Relaxed crystal structures

Zr2TcH2 (I4/mmm), relaxed in r2SCAN:
{"group": "I4/mmm", "cell": {"a": 3.303, "c": 11.691}, "sites": [["Zr", "4e", 0, 0, 0.3626], ["Tc", "2a", 0, 0, 0], ["H", "4d", 0, 0.5, 0.25]]}

HfZrTc2 (Fm-3m), relaxed in r2SCAN:
{"group": "Fm-3m", "cell": {"a": 6.528}, "sites": [["Zr", "4a", 0, 0, 0], ["Hf", "4b", 0.5, 0.5, 0.5], ["Tc", "8c", 0.25, 0.25, 0.25]]}

Zr2MoTc (Fm-3m), relaxed in r2SCAN:
{"group": "Fm-3m", "cell": {"a": 6.607}, "sites": [["Tc", "4a", 0, 0, 0], ["Mo", "4b", 0.5, 0.5, 0.5], ["Zr", "8c", 0.25, 0.25, 0.25]]}

ZrMo (Pm-3m), relaxed in r2SCAN:
{"group": "Pm-3m", "cell": {"a": 3.335}, "sites": [["Zr", "1a", 0, 0, 0], ["Mo", "1b", 0.5, 0.5, 0.5]]}

ScZrTc2 (Fm-3m), relaxed in r2SCAN:
{"group": "Fm-3m", "cell": {"a": 6.506}, "sites": [["Zr", "4a", 0, 0, 0], ["Sc", "4b", 0.5, 0.5, 0.5], ["Tc", "8c", 0.25, 0.25, 0.25]]}

ScZrTc4 (P63mc), relaxed in r2SCAN:
{"group": "P6_3mc", "cell": {"a": 5.202, "c": 8.642}, "sites": [["Zr", "2b", "1/3", "2/3", 0.063], ["Sc", "2b", "1/3", "2/3", 0.436], ["Tc", "2a", 0, 0, -0.0023], ["Tc", "6c", 0.828, 0.172, 0.2488]]}

ScZrTc4 (F-43m), relaxed in r2SCAN:
{"group": "F-43m", "cell": {"a": 7.4}, "sites": [["Zr", "4a", 0, 0, 0], ["Sc", "4c", 0.25, 0.25, 0.25], ["Tc", "16e", 0.625, 0.625, 0.625]]}

LuZrTc4 (F-43m), relaxed in r2SCAN:
{"group": "F-43m", "cell": {"a": 7.461}, "sites": [["Zr", "4a", 0, 0, 0], ["Lu", "4c", 0.25, 0.25, 0.25], ["Tc", "16e", 0.6252, 0.6252, 0.6252]]}

LuZrTc4 (P63mc), relaxed in r2SCAN:
{"group": "P6_3mc", "cell": {"a": 5.238, "c": 8.736}, "sites": [["Zr", "2b", "1/3", "2/3", 0.063], ["Lu", "2b", "1/3", "2/3", 0.4358], ["Tc", "2a", 0, 0, -0.0036], ["Tc", "6c", 0.8283, 0.1717, 0.2477]]}

MgZrTc4 (F-43m), relaxed in r2SCAN:
{"group": "F-43m", "cell": {"a": 7.351}, "sites": [["Zr", "4a", 0, 0, 0], ["Mg", "4c", 0.25, 0.25, 0.25], ["Tc", "16e", 0.6246, 0.6246, 0.6246]]}

ScZrMoTc3 (R3m), relaxed in r2SCAN:
{"group": "R3m", "cell": {"a": 5.312, "c": 12.665}, "sites": [["Zr", "3a", 0, 0, 0], ["Sc", "3a", 0, 0, 0.2502], ["Mo", "3a", 0, 0, 0.6251], ["Tc", "9b", 0.1666, 0.8334, 0.4582]]}

Zr2MoTc3 (R-3m), relaxed in PBEsol:
{"group": "R-3m", "cell": {"a": 5.321, "c": 12.431}, "sites": [["Zr", "6c", 0, 0, 0.3745], ["Mo", "3a", 0, 0, 0], ["Tc", "9d", 0.5, 0, 0.5]]}

Sc2Zr2MoTc7 (R3m), relaxed in r2SCAN:
{"group": "R3m", "cell": {"a": 5.291, "c": 25.313}, "sites": [["Zr", "3a", 0, 0, 0], ["Zr", "3a", 0, 0, 0.4991], ["Sc", "3a", 0, 0, 0.1253], ["Sc", "3a", 0, 0, 0.6244], ["Mo", "3a", 0, 0, 0.3123], ["Tc", "3a", 0, 0, 0.8122], ["Tc", "9b", 0.8331, 0.1669, 0.2288], ["Tc", "9b", 0.8337, 0.1663, 0.7289]]}

Sc2Zr2MoTc7 (P3m1), relaxed in r2SCAN:
{"group": "P3m1", "cell": {"a": 5.259, "c": 8.542}, "sites": [["Zr", "1b", "1/3", "2/3", 0.063], ["Zr", "1c", "2/3", "1/3", 0.559], ["Sc", "1b", "1/3", "2/3", 0.4375], ["Sc", "1c", "2/3", "1/3", 0.9342], ["Mo", "1a", 0, 0, 0.9976], ["Tc", "1a", 0, 0, 0.4981], ["Tc", "3d", 0.8281, 0.1719, 0.2487], ["Tc", "3d", 0.1723, 0.8277, 0.7479]]}

Sc2Zr2MoTc7 (Cm), relaxed in r2SCAN:
{"group": "Cm", "cell": {"a": 8.982, "b": 5.257, "c": 8.661, "beta": 89.78}, "sites": [["Zr", "2a", 0.3333, 0, 0.063], ["Zr", "2a", 0.6706, 0, 0.5658], ["Sc", "2a", 0.3353, 0, 0.4415], ["Sc", "2a", 0.669, 0, 0.939], ["Tc", "2a", 0.0018, 0, 0.9986], ["Tc", "2a", 0.0038, 0, 0.5047], ["Mo", "2a", 0.8338, 0, 0.2521], ["Tc", "4b", 0.0874, 0.7416, 0.2525], ["Tc", "2a", 0.1727, 0, 0.7525], ["Tc", "4b", 0.916, 0.2593, 0.7522]]}

Sc2Zr2MoTc7 (Pmmm), relaxed in r2SCAN:
{"group": "Pmmm", "cell": {"a": 3.18, "b": 4.557, "c": 13.491}, "sites": [["Mo", "1a", 0, 0, 0], ["Tc", "1f", 0.5, 0.5, 0], ["Zr", "2r", 0, 0.5, 0.1687], ["Tc", "2s", 0.5, 0, 0.1573], ["Sc", "2q", 0, 0, 0.337], ["Tc", "2t", 0.5, 0.5, 0.3469], ["Tc", "1g", 0, 0.5, 0.5], ["Tc", "1d", 0.5, 0, 0.5]]}
